Relaxed crystal structures

GdAu3O6 (C2/c), relaxed in HSEsol:
{"group": "C2/c", "cell": {"a": 8.465, "b": 9.897, "c": 13.486, "beta": 108.79}, "sites": [["Gd", "8f", 0.6739, 0.1258, 0.0898], ["Au", "4a", 0, 0, 0], ["Au", "4c", 0.25, 0.25, 0], ["Au", "8f", 0.657, 0.0024, 0.3375], ["Au", "8f", 0.5936, 0.7533, 0.1674], ["O", "8f", 0.0738, 0.8214, 0.9638], ["O", "8f", 0.7304, 0.8238, 0.3039], ["O", "8f", 0.4237, 0.8272, 0.6204], ["O", "8f", 0.819, 0.9349, 0.0504], ["O", "8f", 0.5003, 0.9253, 0.4037], ["O", "8f", 0.1955, 0.9164, 0.733]]}

GdAu3O6 (R-3), relaxed in r2SCAN:
{"group": "R-3", "cell": {"a": 11.004, "c": 4.07}, "sites": [["Gd", "3a", 0, 0, 0], ["Au", "9d", 0.5, 0, 0.5], ["O", "18f", 0.1796, 0.9661, 0.1954]]}

Gd2Po2O7 (Fd-3m), relaxed in r2SCAN:
{"group": "Fd-3m", "origin": 2, "cell": {"a": 10.936}, "sites": [["Gd", "16d", 0.5, 0.5, 0.5], ["Po", "16c", 0, 0, 0], ["O", "48f", 0.3515, 0.125, 0.125], ["O", "8b", 0.375, 0.375, 0.375]]}

Gd2Po4O11 (C2/c), relaxed in r2SCAN:
{"group": "C2/c", "cell": {"a": 12.389, "b": 5.585, "c": 14.839, "beta": 107.34}, "sites": [["Gd", "8f", 0.1712, 0.0054, 0.0435], ["Po", "8f", -0.0027, 0.4841, 0.1165], ["Po", "8f", 0.3241, 0.5175, 0.2047], ["O", "8f", -0.0052, 0.271, -0.0037], ["O", "8f", 0.3404, 0.274, 0.0959], ["O", "8f", 0.3349, 0.7836, 0.0817], ["O", "8f", 0.1557, 0.2855, 0.1595], ["O", "8f", 0.1456, 0.7793, 0.1788], ["O", "4e", 0, 0.1216, 0.25]]}
